Relaxed point defects in Mg2Al2O5 (Pmma)

Each is one defect in a periodic cell, named by the atoms that it adds and removes. Nearby atoms may have rearranged, and its site needn't be the most stable one. Unless it was free, the lattice is the bulk crystal's, which may come from another functional.

One interstitial Cu atom (Al128CuMg128O320, charge +3, atomic moments summing to 1.9 μB), relaxed in r2SCAN:
577
Lattice="11.6242 -11.5231 0 -11.6242 -11.5231 0 0 0 -20.1134" pbc="T T T"
Al 0 -23.04 -20.111
Al 5.805 -17.283 -20.111
Al -5.811 -11.523 -20.11
Al -2.907 -11.535 -20.105
Al 0 -11.535 -20.106
Al 2.904 -11.524 -20.109
Al 5.807 -11.517 -20.111
Al 8.712 -11.517 -20.11
Al -2.915 -5.767 -20.105
Al 0.004 -5.767 -20.106
Al 2.911 -5.763 -20.11
O -4.362 -18.563 -20.039
O 1.452 -18.561 -20.04
O -4.362 -16.003 -20.039
O 1.451 -16.002 -20.04
O -10.174 -12.797 -20.041
O -4.364 -12.808 -20.037
O 1.454 -12.808 -20.037
O 7.263 -12.798 -20.039
O -10.174 -10.238 -20.045
O -4.362 -10.249 -20.034
O 1.452 -10.249 -20.034
O 7.263 -10.239 -20.043
O -4.361 -7.041 -20.041
O 1.45 -7.041 -20.042
O -4.358 -4.484 -20.041
O 1.448 -4.485 -20.042
Mg -1.455 -20.162 -19.062
Mg -7.261 -14.401 -19.058
Mg -1.454 -14.41 -19.054
Mg 4.353 -14.4 -19.055
Mg -7.268 -8.637 -19.059
Mg 4.36 -8.64 -19.056
Mg -1.455 -2.883 -19.054
Mg -1.455 -8.658 -19.047
O -5.635 -17.282 -18.231
O -3.086 -17.283 -18.231
O 0.176 -17.283 -18.232
O 2.726 -17.282 -18.233
O -11.447 -11.518 -18.233
O -8.9 -11.517 -18.233
O -5.637 -11.524 -18.229
O -3.089 -11.526 -18.225
O 0.178 -11.526 -18.226
O 2.727 -11.524 -18.229
O 5.989 -11.519 -18.23
O 8.537 -11.52 -18.233
O -5.636 -5.76 -18.231
O -3.088 -5.76 -18.23
O 0.178 -5.76 -18.23
O 2.726 -5.759 -18.232
Al 1.451 -21.602 -18.14
Al -4.359 -18.715 -18.135
Al 1.45 -18.713 -18.136
Al -4.359 -15.849 -18.134
Al 1.449 -15.847 -18.134
Al -10.171 -12.952 -18.139
Al -4.361 -12.959 -18.132
Al 1.452 -12.959 -18.131
Al 7.261 -12.952 -18.134
Al -4.362 -10.091 -18.132
Al 1.453 -10.092 -18.132
Al 7.263 -10.083 -18.135
Al -4.363 -7.196 -18.132
Al 1.453 -7.198 -18.133
Al -4.364 -4.326 -18.133
Al 1.454 -4.326 -18.136
O 0.203 -20.162 -18.003
O 2.699 -20.161 -18.003
O -5.61 -14.403 -17.998
O -3.114 -14.404 -17.997
O 0.203 -14.404 -17.997
O 2.699 -14.403 -17.999
O 6.017 -14.401 -18.003
O 8.511 -14.402 -18.004
O -5.61 -8.641 -18.001
O -3.116 -8.642 -18
O 0.206 -8.642 -18
O 2.7 -8.64 -18.002
O 6.018 -8.639 -18
O 8.514 -8.641 -18.001
O 0.206 -2.878 -18.007
O 2.7 -2.877 -18.006
Mg -1.455 -17.281 -17.154
Mg 4.354 -17.281 -17.156
Mg -7.266 -11.519 -17.161
Mg -1.454 -11.524 -17.152
Mg 4.357 -11.518 -17.153
Mg 10.168 -11.515 -17.163
Mg -1.455 -5.761 -17.159
Mg 4.36 -5.757 -17.158
O 1.452 -21.524 -16.194
O 1.452 -18.799 -16.187
O -4.364 -15.766 -16.184
O 1.453 -15.767 -16.186
O 7.269 -15.764 -16.189
O -4.366 -13.038 -16.183
O 1.453 -13.038 -16.185
O 7.27 -13.036 -16.188
O -4.363 -10.004 -16.185
O 1.452 -10.003 -16.186
O 7.268 -10.004 -16.188
O -4.36 -7.275 -16.188
O 1.452 -7.273 -16.19
O 7.265 -7.275 -16.187
O 1.452 -4.239 -16.19
O 1.452 -1.512 -16.194
O -1.45 -21.42 -16.133
Al -2.893 -20.16 -16.115
Al -0.016 -20.156 -16.117
O -1.454 -18.908 -16.133
O -7.271 -15.653 -16.134
O -1.455 -15.657 -16.131
O 4.359 -15.656 -16.135
Al -8.704 -14.399 -16.12
Al -5.824 -14.401 -16.115
Al -2.891 -14.403 -16.11
Al -0.017 -14.402 -16.11
Al 2.917 -14.401 -16.113
Al 5.792 -14.4 -16.116
O -7.271 -13.143 -16.134
O -1.456 -13.147 -16.131
O 4.359 -13.145 -16.136
O -7.271 -9.897 -16.133
O -1.455 -9.894 -16.135
O 4.359 -9.892 -16.135
Al -8.705 -8.635 -16.116
Al -5.828 -8.64 -16.116
Al -2.893 -8.642 -16.114
Al -0.015 -8.643 -16.115
Al 2.921 -8.64 -16.115
Al 5.797 -8.637 -16.114
O -7.267 -7.385 -16.135
O -1.454 -7.383 -16.135
O 4.357 -7.381 -16.135
O -1.45 -4.13 -16.14
Al -2.894 -2.875 -16.122
Al -0.012 -2.876 -16.125
O -1.449 -1.619 -16.14
Al -10.17 -11.511 -15.159
Al -4.358 -17.282 -15.132
Al 1.452 -17.28 -15.132
Al -4.36 -11.521 -15.132
Al 1.452 -11.522 -15.132
Al 7.264 -11.518 -15.137
Al -4.361 -5.759 -15.139
Al 1.455 -5.759 -15.144
O -2.711 -20.164 -14.294
O -0.194 -20.166 -14.294
O -2.765 -17.282 -14.3
O -0.141 -17.283 -14.3
O 3.048 -17.282 -14.302
O 5.673 -17.281 -14.304
O -8.535 -14.392 -14.294
O -6.017 -14.399 -14.293
O -2.715 -14.4 -14.291
O -0.196 -14.4 -14.292
O 3.101 -14.4 -14.295
O 5.619 -14.399 -14.298
Al 10.173 -12.953 -14.255
O -8.591 -11.525 -14.294
O -5.96 -11.519 -14.299
O -2.767 -11.516 -14.3
O -0.142 -11.517 -14.301
O 3.048 -11.517 -14.304
O 5.673 -11.517 -14.305
O 8.866 -11.521 -14.303
O 11.499 -11.528 -14.294
O -8.526 -8.642 -14.294
O -6.009 -8.639 -14.296
O -2.713 -8.634 -14.295
O -0.196 -8.634 -14.295
O 3.098 -8.634 -14.296
O 5.616 -8.636 -14.296
O -2.762 -5.752 -14.306
O -0.139 -5.75 -14.304
O 3.044 -5.752 -14.302
O 5.668 -5.754 -14.302
Al -1.453 -4.322 -14.258
O -2.7 -2.875 -14.301
O -0.187 -2.871 -14.298
Al -1.456 -21.591 -14.246
Al -1.453 -18.716 -14.239
Al 4.357 -18.718 -14.243
Al -1.454 -15.838 -14.235
Al 4.356 -15.838 -14.242
Al -7.263 -12.957 -14.247
Al -1.454 -12.961 -14.236
Al 4.356 -12.957 -14.243
Al -7.262 -10.072 -14.245
Al -1.454 -10.081 -14.24
Al 4.356 -10.076 -14.242
Al -1.454 -7.203 -14.246
Al 4.36 -7.2 -14.243
Al 4.361 -4.321 -14.248
Mg 0.097 -20.146 -12.279
Mg 2.809 -20.148 -12.28
O -1.453 -18.71 -12.337
O 4.361 -18.708 -12.338
O -1.455 -15.851 -12.336
O 4.362 -15.85 -12.338
Mg -5.706 -14.398 -12.283
Mg -2.999 -14.397 -12.27
Mg 0.095 -14.396 -12.271
Mg 2.805 -14.396 -12.277
Mg 5.895 -14.394 -12.288
Mg 8.605 -14.394 -12.314
O -7.284 -12.945 -12.332
O -1.456 -12.943 -12.336
O 4.361 -12.944 -12.339
O -7.266 -10.089 -12.331
O -1.454 -10.083 -12.336
O 4.356 -10.085 -12.34
O 10.173 -10.092 -12.332
Mg -5.711 -8.631 -12.285
Mg -3.001 -8.64 -12.28
Mg 0.096 -8.642 -12.28
Mg 2.809 -8.639 -12.279
Mg 5.904 -8.632 -12.277
Mg 8.615 -8.624 -12.281
O -1.452 -7.174 -12.335
O 4.355 -7.18 -12.339
O -1.45 -4.322 -12.329
O 4.352 -4.325 -12.331
Mg 0.08 -2.899 -12.311
Mg 2.843 -2.901 -12.297
O -1.435 -1.424 -12.331
Mg -5.736 -17.28 -12.192
Mg -2.977 -17.275 -12.186
Mg 0.071 -17.273 -12.185
Mg 2.832 -17.274 -12.188
Mg -11.569 -11.484 -12.216
Mg -8.764 -11.486 -12.215
Mg -5.732 -11.514 -12.194
Mg -2.975 -11.517 -12.186
Mg 0.071 -11.518 -12.185
Mg 2.831 -11.516 -12.189
Mg 5.874 -11.507 -12.2
Mg 8.637 -11.504 -12.209
Mg -5.748 -5.756 -12.201
Mg -2.984 -5.76 -12.213
Mg 0.075 -5.765 -12.213
Mg 2.84 -5.766 -12.204
O -4.362 -18.707 -12.1
O 1.454 -18.71 -12.095
O -4.362 -15.846 -12.098
O 1.453 -15.847 -12.096
O -10.167 -12.953 -12.062
O -4.364 -12.946 -12.098
O 1.452 -12.946 -12.098
O 7.267 -12.944 -12.114
O -10.17 -10.096 -12.092
O -4.36 -10.082 -12.097
O 1.451 -10.082 -12.096
O 7.264 -10.082 -12.101
O -4.356 -7.181 -12.101
O 1.449 -7.18 -12.096
O -4.358 -4.322 -12.111
O 1.453 -4.314 -12.102
Mg -1.476 -21.557 -10.077
Mg 1.453 -21.565 -10.064
O -2.912 -20.157 -10.06
O -0.002 -20.173 -10.064
Mg -1.456 -18.724 -10.062
Mg 1.452 -18.726 -10.065
O -2.909 -17.278 -10.06
O 0 -17.283 -10.059
O 2.909 -17.282 -10.058
Mg -7.242 -15.843 -10.071
Mg -4.355 -15.827 -10.067
Mg -1.454 -15.824 -10.057
Mg 1.45 -15.824 -10.065
Mg 4.352 -15.824 -10.061
Mg 7.242 -15.833 -10.105
O -8.762 -14.356 -10.069
O -5.828 -14.399 -10.064
O -2.912 -14.396 -10.057
O -0.002 -14.398 -10.057
O 2.908 -14.398 -10.055
O 5.823 -14.395 -10.055
Mg -7.243 -12.967 -10.069
Mg -4.356 -12.971 -10.068
Mg -1.454 -12.971 -10.056
Mg 1.45 -12.971 -10.066
Mg 4.35 -12.967 -10.064
Cu -10.151 -12.949 -10.11
Mg 7.241 -12.948 -10.11
Mg 10.157 -12.947 -10.115
O -11.582 -11.559 -10.071
O -8.756 -11.554 -10.074
O -5.827 -11.512 -10.067
O -2.912 -11.513 -10.058
O -0.003 -11.513 -10.058
O 2.905 -11.513 -10.06
O 5.813 -11.513 -10.066
O 8.729 -11.519 -10.071
Mg -4.354 -10.063 -10.069
Mg -1.453 -10.067 -10.059
Mg 1.451 -10.066 -10.067
Mg 4.353 -10.061 -10.063
Mg 7.256 -10.053 -10.073
Mg -7.239 -10.038 -10.074
O -8.715 -8.65 -10.062
O -5.805 -8.628 -10.054
O -2.908 -8.627 -10.053
O -0.001 -8.623 -10.051
O 2.901 -8.628 -10.053
O 5.808 -8.634 -10.058
Mg -7.266 -7.204 -10.063
Mg -4.363 -7.213 -10.083
Mg -1.456 -7.219 -10.073
Mg 1.456 -7.218 -10.079
Mg 4.361 -7.213 -10.061
Mg 7.263 -7.205 -10.067
O -5.805 -5.754 -10.058
O 5.808 -5.756 -10.06
O 2.899 -5.739 -10.061
Mg -1.47 -4.317 -10.126
Mg 1.469 -4.322 -10.098
O -2.897 -2.875 -10.076
O 0.036 -2.843 -10.085
O -2.902 -5.738 -10.046
O -0.009 -5.722 -10.046
O -1.455 -18.711 -8.026
O 4.363 -18.711 -8.021
O -1.457 -15.848 -8.021
O 4.367 -15.848 -8.017
Mg 8.704 -14.325 -8.042
O -7.275 -12.944 -8.037
O -1.458 -12.946 -8.019
O 4.36 -12.943 -8.024
O -7.276 -10.092 -8.045
O -1.457 -10.082 -8.021
O 4.356 -10.082 -8.024
O 10.179 -10.094 -8.047
O -1.454 -7.165 -8.025
O 4.349 -7.178 -8.02
Mg -2.863 -5.781 -7.969
Mg -0.049 -5.781 -7.967
O -1.444 -4.251 -7.964
O 4.339 -4.311 -8.039
Mg 0.021 -2.797 -8.031
O -1.444 -1.447 -8.048
Mg -2.814 -20.15 -7.854
Mg -0.098 -20.149 -7.85
Mg -2.837 -17.276 -7.939
Mg -0.075 -17.275 -7.938
Mg 2.974 -17.276 -7.938
Mg 5.734 -17.282 -7.947
Mg -5.901 -14.395 -7.854
Mg -2.811 -14.398 -7.85
Mg -0.1 -14.398 -7.851
Mg 2.993 -14.395 -7.854
Mg 5.696 -14.388 -7.86
Mg -8.645 -11.51 -7.923
Mg -5.883 -11.516 -7.939
Mg -2.837 -11.519 -7.938
Mg -0.076 -11.519 -7.938
Mg 2.972 -11.516 -7.941
Mg 5.73 -11.503 -7.949
Mg 8.79 -11.498 -7.944
Mg 11.553 -11.503 -7.922
Mg -8.624 -8.628 -7.85
Mg -5.911 -8.641 -7.853
Mg -2.81 -8.642 -7.85
Mg 3.003 -8.641 -7.853
Mg 5.713 -8.629 -7.853
Mg 2.979 -5.758 -7.944
Mg 5.739 -5.753 -7.938
O -4.365 -18.706 -7.781
O 1.454 -18.713 -7.784
O 1.454 -15.853 -7.781
O -4.371 -15.849 -7.783
Mg -8.607 -14.382 -7.83
O -10.164 -12.936 -7.771
O -4.369 -12.942 -7.784
O 1.451 -12.942 -7.78
O 7.266 -12.936 -7.785
O -10.173 -10.1 -7.784
O -4.365 -10.082 -7.777
O 1.448 -10.079 -7.775
O 7.269 -10.092 -7.782
Mg -0.101 -8.644 -7.849
O -4.351 -7.172 -7.755
O 1.442 -7.166 -7.757
O -4.337 -4.318 -7.767
O 1.435 -4.308 -7.771
Mg -1.455 -3.849 -6.08
Al 1.453 -21.583 -5.88
Al -4.361 -18.717 -5.885
Al 1.451 -18.716 -5.884
Al -4.363 -15.839 -5.885
Al 1.451 -15.839 -5.886
Al 7.212 -15.842 -5.876
Al -4.363 -12.963 -5.883
Al 1.45 -12.963 -5.885
Al -10.158 -12.919 -5.859
Al 7.246 -12.919 -5.888
Al -4.363 -10.089 -5.883
Al 1.452 -10.09 -5.885
Al 7.261 -10.062 -5.887
Al -4.373 -7.228 -5.875
Al 1.464 -7.23 -5.875
Al 1.5 -4.323 -5.868
O 0.192 -20.167 -5.827
O 2.713 -20.163 -5.827
O -5.684 -17.278 -5.822
O -3.054 -17.281 -5.819
O 0.14 -17.285 -5.819
O 2.768 -17.284 -5.82
O -5.63 -14.399 -5.826
O -3.109 -14.399 -5.827
O 0.194 -14.401 -5.826
O 2.714 -14.399 -5.826
O 6.034 -14.385 -5.829
O 8.558 -14.393 -5.82
O -11.491 -11.534 -5.816
O -8.861 -11.519 -5.814
O -5.681 -11.517 -5.822
O -3.054 -11.518 -5.816
O 0.138 -11.517 -5.816
O 2.762 -11.517 -5.819
O 5.952 -11.515 -5.822
O 8.585 -11.531 -5.823
O -5.619 -8.642 -5.82
O -3.093 -8.63 -5.811
O 0.183 -8.628 -5.81
O 2.708 -8.639 -5.82
O 6.003 -8.636 -5.827
O 8.526 -8.641 -5.828
O -5.65 -5.756 -5.807
O 2.741 -5.752 -5.808
O -2.944 -5.684 -5.817
O 0.039 -5.683 -5.817
O 0.162 -2.872 -5.815
O 2.68 -2.861 -5.818
Al -1.456 -17.283 -4.991
Al 4.354 -17.283 -4.985
Al -7.262 -11.514 -4.977
Al -1.457 -11.541 -4.988
Al 4.353 -11.513 -4.99
Al 10.166 -11.51 -4.969
Al 4.359 -5.763 -4.98
Al -1.454 -5.976 -4.857
O 1.451 -21.42 -3.99
Al 0.013 -20.156 -4.004
Al 2.889 -20.159 -4.004
O 1.454 -18.907 -3.987
O -4.365 -15.659 -3.988
O 1.455 -15.66 -3.988
O 7.266 -15.646 -3.991
Al -8.705 -14.393 -3.993
Al -5.789 -14.402 -4.004
Al -2.921 -14.406 -4.007
Al 0.011 -14.407 -4.007
Al 2.878 -14.401 -4.006
Al 5.795 -14.388 -4.005
O -4.364 -13.146 -3.987
O 1.451 -13.147 -3.987
O 7.26 -13.129 -3.991
O -4.369 -9.905 -3.982
O 1.461 -9.904 -3.982
O 7.267 -9.895 -3.993
Al -2.935 -8.696 -3.978
Al 0.027 -8.697 -3.978
Al -5.805 -8.642 -3.998
Al 2.896 -8.645 -3.999
Al 5.827 -8.638 -4.006
Al 8.7 -8.632 -4.006
O -4.337 -7.377 -3.99
O 1.429 -7.377 -3.989
O 7.261 -7.382 -3.988
O -1.452 -4.265 -4.008
O 1.449 -4.126 -3.984
O 1.453 -1.609 -3.977
O -1.454 -21.532 -3.927
O -1.455 -18.803 -3.933
O -7.28 -15.762 -3.936
O -1.457 -15.771 -3.934
O 4.369 -15.761 -3.94
Al 8.635 -14.36 -3.927
O -7.276 -13.037 -3.932
O -1.457 -13.048 -3.931
O 4.364 -13.034 -3.937
O -7.267 -10.001 -3.929
O -1.455 -10.034 -3.918
O 4.357 -10.002 -3.932
O -1.454 -7.389 -3.862
O -7.258 -7.274 -3.933
O 4.348 -7.274 -3.932
Al 0.074 -2.844 -3.92
O -1.455 -1.537 -3.924
Mg -4.356 -17.281 -2.96
Mg 1.449 -17.281 -2.961
Mg -4.357 -11.531 -2.951
Mg 1.451 -11.532 -2.953
Mg -10.165 -11.499 -2.941
Mg 7.255 -11.501 -2.949
Mg -4.372 -5.758 -2.949
Mg 1.464 -5.762 -2.943
O -2.706 -20.168 -2.119
O -0.205 -20.168 -2.119
O -8.52 -14.399 -2.116
O -6.021 -14.401 -2.12
O -2.706 -14.41 -2.119
O -0.205 -14.41 -2.12
O 3.112 -14.4 -2.122
O 5.611 -14.397 -2.123
O -2.711 -8.674 -2.09
O -0.198 -8.673 -2.09
O -8.515 -8.638 -2.119
O -6.015 -8.636 -2.119
O 3.106 -8.637 -2.119
O 5.606 -8.64 -2.121
O -2.704 -2.899 -2.104
O -0.209 -2.899 -2.099
Al -1.455 -18.717 -1.979
Al 4.355 -18.714 -1.978
Al -1.454 -15.853 -1.981
Al 4.354 -15.845 -1.977
Al -7.261 -12.952 -1.972
Al -1.454 -12.971 -1.975
Al 4.354 -12.952 -1.976
Al 10.168 -12.95 -1.956
Al -7.264 -10.083 -1.975
Al -1.454 -10.118 -1.962
Al 4.356 -10.085 -1.977
Al 10.168 -10.083 -1.978
Al 4.362 -7.194 -1.977
Al -1.457 -4.347 -1.953
Al 4.363 -4.325 -1.974
O -2.728 -17.287 -1.886
O -0.18 -17.287 -1.887
O 3.085 -17.28 -1.889
O 5.63 -17.278 -1.885
O -8.536 -11.52 -1.883
O -5.992 -11.52 -1.885
O -2.728 -11.537 -1.877
O -0.179 -11.537 -1.879
O 3.085 -11.521 -1.884
O 5.629 -11.519 -1.884
O 8.896 -11.532 -1.888
O 11.442 -11.533 -1.888
Al -1.455 -7.246 -1.926
O -2.72 -5.774 -1.897
O -0.191 -5.774 -1.897
O 3.088 -5.757 -1.883
O 5.632 -5.758 -1.889
Mg 1.452 -20.156 -1.053
Mg -4.359 -14.405 -1.053
Mg 1.45 -14.404 -1.054
Mg 7.262 -8.635 -1.052
Mg 7.247 -14.401 -1.028
Mg -4.371 -8.652 -1.035
Mg 1.462 -8.653 -1.035
Mg 1.465 -2.878 -1.026
O -1.454 -18.568 -0.079
O 4.359 -18.563 -0.079
O -1.454 -16.005 -0.078
O 4.36 -15.997 -0.078
O -7.267 -12.803 -0.076
O -1.454 -12.815 -0.072
O 4.361 -12.804 -0.077
O 10.17 -12.809 -0.075
O -1.454 -10.255 -0.066
O -7.264 -10.237 -0.077
O 4.357 -10.238 -0.077
O 10.17 -10.243 -0.081
O -1.455 -7.049 -0.062
O 4.359 -7.042 -0.078
O -1.455 -4.488 -0.075
O 4.358 -4.477 -0.077
Al -5.809 -17.283 0.001
Al -2.906 -17.283 0
Al -0.002 -17.282 -0.001
Al 2.901 -17.279 -0.001
Al -8.716 -11.516 0.002
